Relaxed structures from a DFT study of an adatom of In on free-standing monolayer 2H-MoS2

They can include metastable forms and reference structures, such as a clean host or a free molecule. Learned potentials proposed many of the starting structures, and made any amorphous part.

A slab (InMo36S72, charge +1), relaxed in r2SCAN+rVV10:
109
Lattice="19.0338 0 0 -9.5169 16.4837 0 0 0 19" pbc="T T F"
S 0.001 1.828 6.82
S 3.176 1.832 6.802
S 6.345 1.833 6.792
S 9.518 1.832 6.787
S 12.69 1.833 6.792
S 15.86 1.833 6.802
S -1.589 4.574 6.798
S 1.589 4.574 6.798
S 4.761 4.577 6.792
S 7.932 4.578 6.787
S 11.103 4.579 6.787
S 14.274 4.578 6.792
S -3.174 7.325 6.789
S 0 7.321 6.791
S 3.174 7.324 6.789
S 6.346 7.325 6.787
S 9.517 7.324 6.787
S 12.688 7.325 6.788
S -4.761 10.073 6.79
S -1.587 10.073 6.788
S 1.587 10.073 6.787
S 4.761 10.073 6.789
S 7.933 10.071 6.793
S 11.101 10.071 6.793
S -6.35 12.82 6.799
S -3.176 12.823 6.792
S 0.001 12.822 6.788
S 3.177 12.823 6.791
S 6.351 12.82 6.798
S 9.518 12.816 6.803
S -7.933 15.568 6.82
S -4.761 15.572 6.799
S -1.587 15.57 6.789
S 1.588 15.57 6.789
S 4.763 15.572 6.799
S 7.934 15.569 6.819
Mo 6.348 0.002 8.35
Mo 9.518 0.001 8.344
Mo 12.687 0.002 8.349
Mo 7.933 2.748 8.345
Mo 11.102 2.748 8.345
Mo 3.176 5.496 8.349
Mo 6.348 5.495 8.345
Mo 9.517 5.493 8.344
Mo 12.687 5.495 8.345
Mo 15.858 5.496 8.349
Mo -1.587 8.241 8.345
Mo 1.587 8.241 8.344
Mo 4.76 8.24 8.344
Mo 7.931 8.238 8.345
Mo 11.102 8.238 8.346
Mo 14.274 8.241 8.345
Mo -3.173 10.989 8.345
Mo 0 10.989 8.343
Mo 3.173 10.989 8.344
Mo 6.345 10.985 8.349
Mo -1.586 13.737 8.345
Mo 1.587 13.737 8.344
Mo 0 -0.001 8.375
Mo 3.182 0.009 8.364
Mo 15.854 0.009 8.363
Mo 1.6 2.751 8.363
Mo 4.765 2.75 8.355
Mo 14.27 2.751 8.355
Mo 17.436 2.752 8.363
Mo 0 5.492 8.351
Mo 9.517 10.981 8.356
Mo 12.688 10.984 8.351
Mo -4.76 13.737 8.353
Mo 4.761 13.737 8.352
Mo 7.934 13.723 8.364
Mo 11.101 13.723 8.364
S 3.189 1.841 9.919
S 6.355 1.834 9.906
S 9.518 1.832 9.901
S 12.681 1.834 9.906
S 15.846 1.841 9.919
S 0.001 1.855 9.919
S -1.593 4.591 9.91
S 1.593 4.59 9.91
S 4.766 4.585 9.906
S 7.934 4.579 9.901
S 11.101 4.579 9.901
S 14.268 4.586 9.906
S -3.174 7.33 9.902
S 0 7.329 9.902
S 3.174 7.329 9.901
S 6.345 7.325 9.901
S 9.517 7.322 9.901
S 12.688 7.325 9.902
S -4.756 10.07 9.903
S -1.585 10.074 9.9
S 1.586 10.073 9.899
S 4.756 10.069 9.901
S 7.928 10.063 9.906
S 11.105 10.063 9.907
S -6.337 12.808 9.911
S -3.169 12.819 9.903
S 0.001 12.82 9.9
S 3.171 12.819 9.902
S 6.338 12.808 9.91
S 9.517 12.801 9.92
S -7.911 15.556 9.92
S -4.745 15.568 9.91
S -1.581 15.568 9.902
S 1.583 15.568 9.902
S 4.747 15.568 9.91
S 7.911 15.556 9.92
In 0.001 0.006 12.213

A slab (InMo36S72, charge +1), relaxed in r2SCAN+rVV10:
109
Lattice="19.0338 0 0 -9.5169 16.4837 0 0 0 19" pbc="T T F"
S 0.004 1.833 6.785
S 3.174 1.835 6.769
S 6.345 1.832 6.762
S 9.517 1.832 6.762
S 12.689 1.834 6.77
S 15.859 1.833 6.786
S -1.586 4.576 6.775
S 1.59 4.578 6.769
S 4.76 4.579 6.763
S 7.931 4.579 6.759
S 11.102 4.579 6.764
S 14.271 4.578 6.77
S -3.173 7.322 6.767
S 0.001 7.322 6.767
S 3.173 7.326 6.763
S 6.345 7.326 6.76
S 9.516 7.325 6.76
S 12.688 7.325 6.763
S -4.759 10.072 6.763
S -1.585 10.071 6.763
S 1.587 10.073 6.763
S 4.759 10.073 6.763
S 7.931 10.071 6.764
S 11.102 10.072 6.763
S -6.347 12.821 6.766
S -3.173 12.821 6.763
S 0.003 12.821 6.763
S 3.177 12.822 6.767
S 6.347 12.818 6.771
S 9.515 12.817 6.77
S -7.933 15.568 6.775
S -4.761 15.57 6.766
S -1.586 15.569 6.762
S 1.59 15.57 6.767
S 4.762 15.569 6.776
S 7.931 15.563 6.785
Mo 3.173 0.003 8.327
Mo 6.345 0.001 8.319
Mo 9.517 0.001 8.32
Mo 12.689 0.003 8.328
Mo 4.763 2.749 8.321
Mo 7.931 2.748 8.317
Mo 11.099 2.749 8.323
Mo -1.585 2.754 8.336
Mo 1.6 2.754 8.331
Mo 14.262 2.755 8.333
Mo 0.003 5.494 8.327
Mo 3.177 5.497 8.322
Mo 6.347 5.495 8.317
Mo 9.515 5.495 8.317
Mo 12.685 5.497 8.323
Mo 15.858 5.494 8.328
Mo -1.586 8.24 8.321
Mo 1.588 8.241 8.32
Mo 4.76 8.241 8.318
Mo 7.931 8.239 8.318
Mo 11.101 8.24 8.318
Mo 14.273 8.241 8.32
Mo -3.173 10.988 8.319
Mo 0.001 10.989 8.319
Mo 3.174 10.988 8.321
Mo 6.345 10.984 8.323
Mo 9.517 10.983 8.323
Mo 12.688 10.987 8.32
Mo -4.759 13.736 8.321
Mo -1.586 13.737 8.319
Mo 1.588 13.737 8.322
Mo 4.761 13.734 8.329
Mo 7.931 13.721 8.333
Mo 11.102 13.733 8.327
Mo -9.511 16.48 8.336
Mo 6.341 16.48 8.337
S 0.011 1.837 9.886
S 3.188 1.835 9.883
S 6.349 1.832 9.875
S 9.512 1.832 9.876
S 12.675 1.835 9.884
S 15.853 1.837 9.886
S -1.586 4.589 9.888
S 1.597 4.589 9.883
S 4.765 4.582 9.876
S 7.931 4.579 9.873
S 11.096 4.582 9.877
S 14.264 4.59 9.884
S -3.175 7.33 9.878
S 0.002 7.33 9.878
S 3.176 7.329 9.876
S 6.346 7.324 9.874
S 9.515 7.324 9.874
S 12.685 7.329 9.877
S -4.758 10.073 9.875
S -1.586 10.074 9.875
S 1.586 10.073 9.876
S 4.757 10.068 9.877
S 7.931 10.065 9.878
S 11.104 10.068 9.876
S -6.341 12.816 9.878
S -3.171 12.82 9.875
S 0 12.82 9.875
S 3.17 12.817 9.879
S 6.341 12.806 9.884
S 9.522 12.805 9.884
S -7.921 15.562 9.888
S -4.754 15.568 9.877
S -1.586 15.568 9.875
S 1.582 15.568 9.878
S 4.751 15.563 9.889
S 7.932 15.556 9.887
In 17.447 0.92 12.241

A slab (InMo36S72, net moment 1 μB), relaxed in r2SCAN+rVV10:
109
Lattice="19.0338 0 0 -9.5169 16.4837 0 0 0 19" pbc="T T F"
S 6.346 1.832 6.848
S 9.516 1.833 6.843
S 12.685 1.832 6.848
S 4.76 4.579 6.848
S 7.93 4.578 6.843
S 11.101 4.578 6.843
S 14.272 4.579 6.848
S -3.174 7.325 6.844
S -0.001 7.323 6.846
S 3.172 7.325 6.844
S 6.346 7.324 6.843
S 9.516 7.324 6.843
S 12.686 7.323 6.843
S -4.76 10.071 6.844
S -1.589 10.071 6.842
S 1.586 10.071 6.842
S 4.758 10.072 6.844
S 7.93 10.069 6.848
S 11.102 10.069 6.848
S -3.175 12.82 6.845
S -0.001 12.82 6.842
S 3.172 12.82 6.846
S -1.587 15.567 6.843
S 1.585 15.568 6.843
S -0.002 1.833 6.874
S 3.176 1.833 6.854
S 15.855 1.833 6.853
S -1.592 4.575 6.852
S 1.589 4.576 6.853
S -6.35 12.817 6.852
S 6.347 12.816 6.851
S 9.515 12.813 6.853
S -7.93 15.565 6.873
S -4.759 15.571 6.852
S 4.757 15.571 6.852
S 7.928 15.566 6.874
Mo 0 0 8.421
Mo 3.187 0.013 8.412
Mo 6.35 -0.001 8.402
Mo 9.516 0 8.397
Mo 12.682 -0.001 8.402
Mo 15.844 0.013 8.412
Mo 4.764 2.75 8.407
Mo 7.933 2.748 8.399
Mo 11.099 2.748 8.399
Mo 14.267 2.75 8.407
Mo 1.605 2.752 8.413
Mo 17.425 2.752 8.413
Mo -0.001 5.494 8.404
Mo 3.175 5.499 8.402
Mo 6.347 5.495 8.399
Mo 9.516 5.493 8.397
Mo 12.684 5.495 8.399
Mo 15.857 5.498 8.402
Mo -1.588 8.241 8.398
Mo 1.586 8.241 8.398
Mo 4.759 8.24 8.398
Mo 7.93 8.237 8.399
Mo 11.101 8.237 8.399
Mo 14.273 8.24 8.398
Mo -3.173 10.987 8.397
Mo -0.001 10.988 8.396
Mo 3.17 10.987 8.397
Mo 6.341 10.982 8.402
Mo 9.516 10.98 8.407
Mo 12.691 10.982 8.402
Mo -4.759 13.735 8.403
Mo -1.586 13.735 8.397
Mo 1.584 13.735 8.397
Mo 4.757 13.734 8.403
Mo 7.933 13.714 8.412
Mo 11.097 13.714 8.412
S 3.189 1.84 9.969
S 6.354 1.832 9.956
S 9.516 1.832 9.953
S 12.677 1.832 9.956
S 15.842 1.84 9.969
S -0.001 1.861 9.963
S -1.595 4.59 9.959
S 1.593 4.59 9.959
S 4.764 4.586 9.956
S 7.932 4.579 9.953
S 11.1 4.579 9.953
S 14.267 4.586 9.956
S -3.175 7.329 9.954
S -0.001 7.33 9.953
S 3.172 7.33 9.954
S 6.345 7.324 9.953
S 9.516 7.322 9.953
S 12.686 7.324 9.953
S -4.756 10.069 9.953
S -1.587 10.072 9.951
S 1.584 10.072 9.951
S 4.754 10.069 9.953
S 7.926 10.062 9.956
S 11.106 10.062 9.956
S -6.339 12.807 9.958
S -3.169 12.817 9.952
S -0.001 12.819 9.951
S 3.167 12.817 9.952
S 6.336 12.806 9.959
S 9.515 12.799 9.969
S -7.906 15.551 9.962
S -4.745 15.567 9.958
S -1.583 15.565 9.953
S 1.581 15.565 9.953
S 4.743 15.567 9.958
S 7.903 15.551 9.961
In 9.513 16.481 12.158

A slab (InMo36S72, net moment 1 μB), relaxed in r2SCAN+rVV10:
109
Lattice="19.0338 0 0 -9.5169 16.4837 0 0 0 19" pbc="T T F"
S 6.348 1.834 6.85
S 9.517 1.834 6.845
S 12.687 1.833 6.85
S 7.931 4.579 6.846
S 11.103 4.579 6.846
S -3.172 7.326 6.847
S 0.001 7.324 6.85
S 3.173 7.326 6.848
S 6.347 7.325 6.847
S 9.517 7.325 6.846
S 12.688 7.324 6.846
S -4.758 10.072 6.845
S -1.586 10.072 6.845
S 1.588 10.072 6.846
S 4.759 10.072 6.847
S 7.931 10.069 6.85
S 11.104 10.069 6.849
S -3.172 12.82 6.846
S 0.001 12.821 6.844
S 3.174 12.82 6.848
S -1.585 15.568 6.845
S 1.586 15.568 6.845
S 0 1.835 6.874
S 3.178 1.836 6.854
S 15.856 1.835 6.854
S -1.59 4.578 6.855
S 1.591 4.578 6.855
S 4.761 4.581 6.851
S 14.273 4.58 6.851
S -6.347 12.817 6.851
S 6.348 12.817 6.853
S 9.517 12.813 6.852
S -7.928 15.567 6.872
S -4.757 15.572 6.852
S 4.757 15.572 6.853
S 7.928 15.567 6.872
Mo 0 -0.001 8.419
Mo 3.189 0.015 8.412
Mo 6.351 0 8.403
Mo 9.517 0.001 8.399
Mo 12.683 0 8.403
Mo 15.845 0.014 8.412
Mo 7.934 2.75 8.402
Mo 11.1 2.75 8.402
Mo 1.608 2.754 8.414
Mo 4.766 2.751 8.409
Mo 14.269 2.751 8.409
Mo 17.427 2.754 8.414
Mo -3.175 5.499 8.405
Mo 0 5.495 8.408
Mo 3.176 5.5 8.406
Mo 6.349 5.496 8.403
Mo 9.517 5.494 8.401
Mo 12.686 5.496 8.402
Mo -4.759 8.241 8.4
Mo -1.586 8.242 8.401
Mo 1.587 8.243 8.402
Mo 4.76 8.241 8.402
Mo 7.932 8.238 8.402
Mo 11.103 8.238 8.401
Mo -6.341 10.983 8.402
Mo -3.171 10.988 8.399
Mo 0 10.989 8.399
Mo 3.172 10.988 8.401
Mo 6.342 10.983 8.404
Mo 9.518 10.981 8.407
Mo -4.757 13.736 8.403
Mo -1.584 13.736 8.399
Mo 1.585 13.736 8.4
Mo 4.758 13.735 8.405
Mo 7.936 13.715 8.412
Mo 11.099 13.715 8.411
S 3.191 1.84 9.97
S 6.356 1.832 9.958
S 9.517 1.833 9.955
S 12.679 1.832 9.958
S 15.844 1.841 9.971
S 0 1.86 9.962
S -1.594 4.59 9.962
S 1.594 4.59 9.962
S 4.766 4.586 9.96
S 7.933 4.579 9.957
S 11.101 4.58 9.956
S 14.269 4.587 9.959
S -3.173 7.331 9.957
S 0 7.331 9.957
S 3.174 7.331 9.958
S 6.347 7.325 9.957
S 9.518 7.324 9.956
S 12.688 7.325 9.956
S -4.755 10.071 9.955
S -1.586 10.074 9.954
S 1.586 10.074 9.955
S 4.756 10.071 9.957
S 7.928 10.064 9.958
S 11.108 10.064 9.957
S -6.337 12.808 9.958
S -3.168 12.818 9.953
S 0 12.82 9.953
S 3.168 12.818 9.955
S 6.339 12.808 9.959
S 9.518 12.8 9.969
S -7.904 15.553 9.96
S -4.744 15.568 9.958
S -1.582 15.566 9.955
S 1.582 15.566 9.955
S 4.744 15.568 9.959
S 7.905 15.552 9.961
In -9.515 16.481 12.156

A slab (InMo36S72, charge +1), relaxed in HSE06:
109
Lattice="18.902 0 0 -9.451 16.3696 0 0 0 19" pbc="T T F"
S 0 1.816 6.784
S 3.153 1.82 6.767
S 6.301 1.821 6.757
S 9.452 1.82 6.752
S 12.602 1.821 6.756
S 15.75 1.82 6.767
S -1.577 4.543 6.763
S 1.578 4.543 6.763
S 4.728 4.546 6.756
S 7.877 4.547 6.751
S 11.026 4.547 6.751
S 14.175 4.547 6.756
S -3.151 7.274 6.753
S 0 7.272 6.755
S 3.152 7.274 6.753
S 6.302 7.275 6.751
S 9.451 7.275 6.751
S 12.6 7.275 6.751
S -4.727 10.004 6.753
S -1.576 10.004 6.752
S 1.576 10.003 6.752
S 4.727 10.004 6.753
S 7.877 10.003 6.756
S 11.025 10.003 6.756
S -6.305 12.732 6.763
S -3.154 12.734 6.756
S 0 12.733 6.752
S 3.154 12.734 6.755
S 6.306 12.732 6.763
S 9.451 12.73 6.767
S -7.878 15.461 6.784
S -4.728 15.465 6.764
S -1.576 15.462 6.754
S 1.576 15.462 6.753
S 4.729 15.465 6.763
S 7.879 15.462 6.784
Mo 0 0 8.331
Mo 3.159 0.008 8.321
Mo 6.304 0.002 8.306
Mo 9.451 0.001 8.301
Mo 12.599 0.002 8.306
Mo 15.744 0.008 8.32
Mo 1.587 2.732 8.32
Mo 4.732 2.732 8.31
Mo 7.878 2.73 8.301
Mo 11.025 2.73 8.301
Mo 14.171 2.732 8.31
Mo 17.316 2.732 8.32
Mo -3.154 5.459 8.305
Mo 0 5.456 8.308
Mo 3.154 5.459 8.305
Mo 6.304 5.457 8.301
Mo 9.451 5.456 8.299
Mo 12.599 5.458 8.301
Mo -4.727 8.184 8.301
Mo -1.576 8.185 8.3
Mo 1.576 8.185 8.3
Mo 4.727 8.184 8.3
Mo 7.876 8.182 8.301
Mo 11.025 8.182 8.301
Mo -3.151 10.913 8.301
Mo 0 10.913 8.299
Mo 3.151 10.913 8.301
Mo 6.301 10.909 8.306
Mo 9.451 10.906 8.311
Mo 12.601 10.909 8.306
Mo -4.726 13.642 8.309
Mo -1.575 13.642 8.301
Mo 1.575 13.642 8.301
Mo 4.727 13.642 8.308
Mo 7.878 13.63 8.32
Mo 11.024 13.63 8.32
S 9.452 1.82 9.849
S 7.879 4.548 9.849
S 11.024 4.549 9.849
S -3.152 7.28 9.85
S 3.152 7.28 9.85
S 6.302 7.275 9.849
S 9.451 7.272 9.849
S 12.6 7.275 9.849
S -1.574 10.004 9.847
S 1.575 10.004 9.847
S 0.001 12.731 9.848
S 0 1.839 9.868
S 3.167 1.829 9.866
S 6.311 1.822 9.854
S 12.592 1.822 9.854
S 15.736 1.829 9.866
S -1.581 4.56 9.858
S 1.582 4.56 9.858
S 4.733 4.554 9.854
S 14.169 4.555 9.854
S 0 7.279 9.85
S -4.723 10 9.85
S 4.723 10 9.85
S 7.873 9.994 9.854
S 11.028 9.994 9.854
S -6.293 12.72 9.859
S -3.146 12.73 9.851
S 3.147 12.73 9.85
S 6.293 12.72 9.858
S 9.451 12.712 9.866
S -7.858 15.45 9.869
S 7.858 15.45 9.869
S -4.711 15.46 9.859
S -1.57 15.46 9.85
S 1.571 15.46 9.85
S 4.712 15.46 9.858
In 0 0.003 12.249

A slab (InMo36S72, charge +1), relaxed in HSE06:
109
Lattice="18.902 0 0 -9.451 16.3696 0 0 0 19" pbc="T T F"
S 0.003 1.821 6.743
S 3.151 1.823 6.728
S 6.301 1.821 6.72
S 9.451 1.82 6.721
S 12.602 1.823 6.729
S 15.749 1.821 6.743
S -1.575 4.545 6.732
S 1.579 4.546 6.728
S 4.727 4.548 6.722
S 7.876 4.548 6.719
S 11.025 4.548 6.722
S 14.173 4.546 6.729
S -3.151 7.273 6.724
S 0.001 7.273 6.724
S 3.152 7.275 6.721
S 6.302 7.275 6.719
S 9.45 7.275 6.719
S 12.6 7.275 6.721
S -4.726 10.003 6.72
S -1.575 10.002 6.72
S 1.577 10.003 6.72
S 4.727 10.003 6.721
S 7.876 10.003 6.722
S 11.025 10.003 6.721
S -6.303 12.732 6.723
S -3.151 12.733 6.719
S 0.002 12.733 6.72
S 3.154 12.733 6.724
S 6.304 12.73 6.729
S 9.448 12.73 6.729
S -7.878 15.461 6.732
S -4.728 15.463 6.723
S -1.575 15.462 6.719
S 1.578 15.463 6.724
S 4.728 15.462 6.733
S 7.876 15.457 6.743
Mo 3.152 0.003 8.276
Mo 6.302 0.001 8.269
Mo 9.45 0.001 8.269
Mo 12.6 0.002 8.277
Mo -1.575 2.734 8.286
Mo 1.587 2.735 8.283
Mo 4.73 2.731 8.272
Mo 7.876 2.73 8.268
Mo 11.022 2.73 8.273
Mo 14.166 2.735 8.284
Mo 0.003 5.457 8.277
Mo 3.155 5.459 8.273
Mo 6.303 5.458 8.268
Mo 9.45 5.457 8.268
Mo 12.597 5.459 8.273
Mo 15.749 5.457 8.277
Mo -4.727 8.185 8.27
Mo -1.575 8.184 8.27
Mo 1.577 8.185 8.269
Mo 4.727 8.184 8.269
Mo 7.876 8.183 8.269
Mo 11.025 8.184 8.269
Mo -6.301 10.911 8.269
Mo -3.15 10.913 8.267
Mo 0.001 10.913 8.267
Mo 3.151 10.912 8.27
Mo 6.301 10.909 8.273
Mo 9.451 10.908 8.273
Mo -7.876 13.639 8.277
Mo -4.726 13.642 8.269
Mo -1.575 13.642 8.267
Mo 1.576 13.642 8.27
Mo 4.727 13.639 8.278
Mo 7.876 13.629 8.284
Mo -9.446 16.367 8.286
Mo 6.296 16.367 8.286
S 0.007 1.823 9.828
S 3.165 1.822 9.825
S 6.306 1.82 9.818
S 9.446 1.82 9.818
S 12.587 1.822 9.826
S 15.746 1.823 9.829
S 7.876 4.548 9.816
S -1.575 4.559 9.828
S 1.585 4.559 9.825
S 4.732 4.551 9.819
S 11.02 4.551 9.82
S 14.167 4.559 9.826
S -3.152 7.281 9.82
S 0.002 7.281 9.819
S 3.153 7.279 9.818
S 6.302 7.275 9.817
S 9.45 7.275 9.817
S 12.598 7.28 9.818
S -4.725 10.004 9.816
S -1.575 10.005 9.815
S 1.575 10.004 9.817
S 4.724 9.999 9.819
S 7.876 9.997 9.82
S 11.028 9.999 9.818
S -6.296 12.728 9.819
S -3.149 12.732 9.815
S -0.001 12.732 9.816
S 3.147 12.728 9.82
S 6.296 12.718 9.826
S 9.457 12.718 9.826
S -7.865 15.454 9.828
S -4.72 15.459 9.819
S -1.575 15.46 9.816
S 1.57 15.459 9.819
S 4.716 15.454 9.829
S 7.876 15.453 9.829
In 17.328 0.911 12.281

A slab (InMo36S72, net moment 1 μB), relaxed in HSE06:
109
Lattice="18.902 0 0 -9.451 16.3696 0 0 0 19" pbc="T T F"
S 0 1.826 6.845
S 3.158 1.823 6.825
S 6.304 1.819 6.819
S 9.451 1.82 6.814
S 12.598 1.819 6.819
S 15.745 1.823 6.825
S -1.579 4.547 6.824
S 1.58 4.548 6.824
S 4.727 4.55 6.819
S 7.876 4.547 6.813
S 11.026 4.547 6.813
S 14.175 4.55 6.819
S -3.15 7.277 6.815
S 0 7.275 6.818
S 3.15 7.277 6.815
S 6.302 7.275 6.814
S 9.451 7.275 6.813
S 12.6 7.275 6.814
S -4.724 10.003 6.815
S -1.575 10.003 6.813
S 1.575 10.003 6.813
S 4.724 10.003 6.815
S 7.875 10.001 6.819
S 11.028 10.001 6.819
S -6.302 12.728 6.824
S -3.15 12.732 6.818
S 0 12.732 6.813
S 3.15 12.732 6.817
S 6.303 12.728 6.824
S 9.451 12.723 6.825
S -7.87 15.457 6.845
S -4.723 15.464 6.824
S -1.574 15.459 6.815
S 1.574 15.459 6.815
S 4.723 15.464 6.824
S 7.87 15.456 6.845
Mo 0 0 8.379
Mo 3.172 0.018 8.377
Mo 9.451 0.001 8.362
Mo 15.73 0.018 8.377
Mo 1.602 2.738 8.376
Mo 4.733 2.733 8.37
Mo 7.88 2.73 8.362
Mo 11.023 2.73 8.362
Mo 14.169 2.732 8.37
Mo 17.301 2.738 8.377
Mo -3.153 5.464 8.366
Mo 0 5.46 8.368
Mo 3.153 5.464 8.366
Mo 6.304 5.458 8.362
Mo 9.451 5.456 8.36
Mo 12.598 5.458 8.362
Mo -4.726 8.184 8.362
Mo -1.575 8.187 8.362
Mo 1.576 8.187 8.362
Mo 4.726 8.184 8.361
Mo 7.876 8.18 8.362
Mo 11.026 8.18 8.362
Mo -6.295 10.907 8.366
Mo -3.148 10.911 8.362
Mo 0 10.913 8.36
Mo 3.148 10.911 8.362
Mo 6.295 10.907 8.366
Mo 9.451 10.904 8.37
Mo -4.722 13.639 8.368
Mo -1.573 13.64 8.362
Mo 1.573 13.64 8.362
Mo 4.722 13.639 8.368
Mo 7.881 13.614 8.377
Mo 11.021 13.614 8.377
Mo -3.142 16.368 8.366
Mo 3.142 16.368 8.366
S 0 1.845 9.916
S 3.172 1.831 9.925
S 6.312 1.82 9.911
S 9.451 1.82 9.908
S 12.59 1.82 9.911
S 15.73 1.831 9.925
S 7.878 4.548 9.908
S 11.024 4.548 9.908
S -1.583 4.561 9.915
S 1.583 4.561 9.915
S 4.732 4.557 9.911
S 14.17 4.557 9.911
S -3.151 7.281 9.91
S 0 7.282 9.909
S 3.151 7.281 9.91
S 6.302 7.275 9.908
S 9.451 7.273 9.908
S 12.6 7.275 9.908
S -4.72 10 9.91
S -1.574 10.004 9.908
S 1.574 10.004 9.908
S 4.72 10 9.91
S 7.871 9.993 9.911
S 11.031 9.993 9.911
S -6.292 12.718 9.915
S -3.144 12.728 9.909
S 0 12.73 9.908
S 3.144 12.728 9.909
S 6.292 12.718 9.915
S 9.451 12.707 9.925
S -7.853 15.447 9.916
S 7.853 15.447 9.917
S -4.709 15.46 9.915
S -1.569 15.457 9.91
S 1.57 15.457 9.91
S 4.71 15.46 9.915
In 0.002 0.002 12.187

A slab (InMo36S72, charge -1, net moment 2 μB), relaxed in r2SCAN+rVV10:
109
Lattice="19.0338 0 0 -9.5169 16.4837 0 0 0 19" pbc="T T F"
S -0.001 1.834 6.91
S 3.18 1.835 6.889
S 6.347 1.832 6.885
S 9.516 1.831 6.881
S 12.685 1.832 6.886
S 15.852 1.835 6.89
S -1.591 4.579 6.889
S 1.589 4.578 6.889
S 4.761 4.579 6.885
S 7.931 4.578 6.881
S 11.101 4.578 6.881
S 14.271 4.579 6.885
S -3.174 7.326 6.881
S -0.001 7.324 6.883
S 3.172 7.326 6.882
S 6.344 7.325 6.881
S 9.516 7.323 6.881
S 12.688 7.324 6.88
S -4.759 10.07 6.882
S -1.587 10.072 6.88
S 1.585 10.072 6.88
S 4.757 10.071 6.882
S 7.93 10.068 6.886
S 11.101 10.068 6.886
S -6.346 12.815 6.89
S -3.174 12.819 6.883
S -0.001 12.819 6.88
S 3.172 12.82 6.883
S 6.344 12.815 6.89
S 9.516 12.809 6.89
S -7.929 15.564 6.911
S -4.757 15.569 6.89
S -1.585 15.566 6.882
S 1.584 15.566 6.882
S 4.755 15.569 6.89
S 7.927 15.565 6.913
Mo 3.191 0.017 8.446
Mo 6.351 0 8.437
Mo 9.516 0 8.434
Mo 12.681 -0.001 8.438
Mo 15.84 0.017 8.447
Mo 7.934 2.747 8.435
Mo 11.098 2.748 8.435
Mo 14.266 2.75 8.442
Mo 1.611 2.754 8.446
Mo 4.766 2.751 8.442
Mo 17.421 2.755 8.446
Mo -0.002 5.497 8.439
Mo 3.176 5.499 8.437
Mo 6.347 5.496 8.435
Mo 9.516 5.493 8.433
Mo 12.685 5.496 8.435
Mo 15.856 5.499 8.437
Mo -1.587 8.242 8.434
Mo 1.584 8.242 8.434
Mo 4.759 8.239 8.434
Mo 7.929 8.236 8.435
Mo 11.103 8.236 8.435
Mo 14.273 8.24 8.434
Mo -3.172 10.987 8.434
Mo -0.001 10.988 8.432
Mo 3.169 10.988 8.434
Mo 6.341 10.981 8.438
Mo 9.515 10.979 8.443
Mo 12.691 10.981 8.438
Mo -4.756 13.732 8.439
Mo -1.586 13.733 8.434
Mo 1.584 13.733 8.434
Mo 4.754 13.733 8.44
Mo 7.935 13.708 8.447
Mo 11.097 13.708 8.447
Mo 0.001 0 8.453
S 3.192 1.842 10.002
S 6.354 1.832 9.99
S 9.516 1.83 9.987
S 12.678 1.833 9.99
S 15.84 1.842 10.003
S -0.001 1.864 9.991
S -1.595 4.592 9.991
S 1.592 4.591 9.991
S 4.765 4.586 9.99
S 7.932 4.579 9.986
S 11.1 4.579 9.987
S 14.267 4.585 9.99
S -3.175 7.33 9.987
S -0.001 7.33 9.987
S 3.172 7.33 9.987
S 6.344 7.324 9.987
S 9.516 7.321 9.987
S 12.688 7.324 9.988
S -4.755 10.068 9.987
S -1.586 10.073 9.986
S 1.583 10.073 9.986
S 4.753 10.068 9.987
S 7.926 10.061 9.99
S 11.105 10.061 9.99
S -6.337 12.806 9.992
S -3.169 12.816 9.987
S -0.001 12.817 9.986
S 3.167 12.817 9.988
S 6.335 12.806 9.992
S 9.516 12.795 10.003
S -7.902 15.549 9.991
S -4.744 15.566 9.991
S -1.582 15.565 9.987
S 1.58 15.565 9.987
S 4.742 15.566 9.992
S 7.902 15.55 9.991
In 19.031 -0.001 12.12
